Relaxed structures from a DFT study of SiC (F-43m); in tension along [111]

They can include metastable forms, forms that only their symmetry keeps from distorting, and reference structures, such as a clean host or a free molecule. Many lattices were held, and may come from another functional.

The crystal (SiC), relaxed in r2SCAN with its tensile strain held at 1% and its other strains free:
{"group": "R3m", "cell": {"a": 3.077, "c": 7.618}, "sites": [["C", "3a", 0, 0, 0.2497], ["Si", "3a", 0, 0, 0.0003]]}

The crystal (SiC), relaxed in r2SCAN with its tensile strain held at 2.5% and its other strains free:
{"group": "R3m", "cell": {"a": 3.074, "c": 7.731}, "sites": [["C", "3a", 0, 0, 0.7506], ["Si", "3a", 0, 0, 0.9994]]}

The crystal (SiC), relaxed in r2SCAN with its tensile strain held at 5% and its other strains free:
{"group": "R3m", "cell": {"a": 3.07, "c": 7.92}, "sites": [["C", "3a", 0, 0, 0.7509], ["Si", "3a", 0, 0, 0.9991]]}

The crystal (SiC), relaxed in r2SCAN with its tensile strain held at 7.5% and its other strains free:
{"group": "R3m", "cell": {"a": 3.067, "c": 8.109}, "sites": [["C", "3a", 0, 0, 0.2493], ["Si", "3a", 0, 0, 0.0007]]}

The crystal (SiC), relaxed in r2SCAN with its tensile strain held at 10% and its other strains free:
{"group": "R3m", "cell": {"a": 3.066, "c": 8.297}, "sites": [["C", "3a", 0, 0, 0.7501], ["Si", "3a", 0, 0, 0.9999]]}

The crystal (SiC), relaxed in r2SCAN with its tensile strain held at 12.5% and its other strains free:
{"group": "R3m", "cell": {"a": 3.065, "c": 8.486}, "sites": [["C", "3a", 0, 0, 0.2511], ["Si", "3a", 0, 0, 0.9989]]}

The crystal (SiC), relaxed in r2SCAN with its tensile strain held at 17.5% and its other strains free:
{"group": "R3m", "cell": {"a": 3.067, "c": 8.863}, "sites": [["C", "3a", 0, 0, 0.2556], ["Si", "3a", 0, 0, 0.9944]]}

The crystal (SiC), relaxed in r2SCAN with its tensile strain held at 15% and its other strains free:
{"group": "R3m", "cell": {"a": 3.065, "c": 8.674}, "sites": [["C", "3a", 0, 0, 0.7469], ["Si", "3a", 0, 0, 0.0031]]}

The crystal (SiC), relaxed in PBEsol with its tensile strain held at 1% and its other strains free:
{"group": "R3m", "cell": {"a": 3.08, "c": 7.626}, "sites": [["C", "3a", 0, 0, 0.7503], ["Si", "3a", 0, 0, 0.9997]]}

The crystal (SiC), relaxed in PBEsol with its tensile strain held at 2.5% and its other strains free:
{"group": "R3m", "cell": {"a": 3.076, "c": 7.739}, "sites": [["C", "3a", 0, 0, 0.7508], ["Si", "3a", 0, 0, 0.9992]]}

The crystal (SiC), relaxed in PBEsol with its tensile strain held at 5% and its other strains free:
{"group": "R3m", "cell": {"a": 3.071, "c": 7.928}, "sites": [["C", "3a", 0, 0, 0.7511], ["Si", "3a", 0, 0, 0.9989]]}

The crystal (SiC), relaxed in PBEsol with its tensile strain held at 7.5% and its other strains free:
{"group": "R3m", "cell": {"a": 3.067, "c": 8.117}, "sites": [["C", "3a", 0, 0, 0.7512], ["Si", "3a", 0, 0, 0.9988]]}

The crystal (SiC), relaxed in PBEsol with its tensile strain held at 10% and its other strains free:
{"group": "R3m", "cell": {"a": 3.065, "c": 8.306}, "sites": [["C", "3a", 0, 0, 0.7507], ["Si", "3a", 0, 0, 0.9993]]}

The crystal (SiC), relaxed in PBEsol with its tensile strain held at 12.5% and its other strains free:
{"group": "R3m", "cell": {"a": 3.065, "c": 8.495}, "sites": [["C", "3a", 0, 0, 0.2503], ["Si", "3a", 0, 0, 0.9997]]}

The crystal (SiC), relaxed in PBEsol with its tensile strain held at 17.5% and its other strains free:
{"group": "R3m", "cell": {"a": 3.066, "c": 8.872}, "sites": [["C", "3a", 0, 0, 0.7458], ["Si", "3a", 0, 0, 0.0042]]}

The crystal (SiC), relaxed in PBEsol with its tensile strain held at 20% and its other strains free:
{"group": "R3m", "cell": {"a": 3.069, "c": 9.061}, "sites": [["C", "3a", 0, 0, 0.2578], ["Si", "3a", 0, 0, 0.9922]]}

The crystal (SiC), relaxed in PBEsol with its tensile strain held at 15% and its other strains free:
{"group": "R3m", "cell": {"a": 3.065, "c": 8.683}, "sites": [["C", "3a", 0, 0, 0.252], ["Si", "3a", 0, 0, 0.998]]}

The crystal (SiC), relaxed in RPBE with its tensile strain held at 1% and its other strains free:
{"group": "R3m", "cell": {"a": 3.108, "c": 7.695}, "sites": [["C", "3a", 0, 0, 0.7503], ["Si", "3a", 0, 0, 0.9997]]}

The crystal (SiC), relaxed in RPBE with its tensile strain held at 2.5% and its other strains free:
{"group": "R3m", "cell": {"a": 3.105, "c": 7.809}, "sites": [["C", "3a", 0, 0, 0.7506], ["Si", "3a", 0, 0, 0.9994]]}

The crystal (SiC), relaxed in RPBE with its tensile strain held at 5% and its other strains free:
{"group": "R3m", "cell": {"a": 3.101, "c": 8.0}, "sites": [["C", "3a", 0, 0, 0.2491], ["Si", "3a", 0, 0, 0.0009]]}

The crystal (SiC), relaxed in RPBE with its tensile strain held at 7.5% and its other strains free:
{"group": "R3m", "cell": {"a": 3.098, "c": 8.19}, "sites": [["C", "3a", 0, 0, 0.7508], ["Si", "3a", 0, 0, 0.9992]]}

The crystal (SiC), relaxed in RPBE with its tensile strain held at 10% and its other strains free:
{"group": "R3m", "cell": {"a": 3.096, "c": 8.381}, "sites": [["C", "3a", 0, 0, 0.2499], ["Si", "3a", 0, 0, 0.0001]]}

The crystal (SiC), relaxed in RPBE with its tensile strain held at 12.5% and its other strains free:
{"group": "R3m", "cell": {"a": 3.096, "c": 8.571}, "sites": [["C", "3a", 0, 0, 0.2511], ["Si", "3a", 0, 0, 0.9989]]}

The crystal (SiC), relaxed in RPBE with its tensile strain held at 17.5% and its other strains free:
{"group": "R3m", "cell": {"a": 3.097, "c": 8.952}, "sites": [["C", "3a", 0, 0, 0.7444], ["Si", "3a", 0, 0, 0.0056]]}

The crystal (SiC), relaxed in RPBE with its tensile strain held at 16.25% and its other strains free:
{"group": "R3m", "cell": {"a": 3.096, "c": 8.857}, "sites": [["C", "3a", 0, 0, 0.2542], ["Si", "3a", 0, 0, 0.9958]]}

The crystal (SiC), relaxed in RPBE with its tensile strain held at 15% and its other strains free:
{"group": "R3m", "cell": {"a": 3.096, "c": 8.762}, "sites": [["C", "3a", 0, 0, 0.747], ["Si", "3a", 0, 0, 0.003]]}
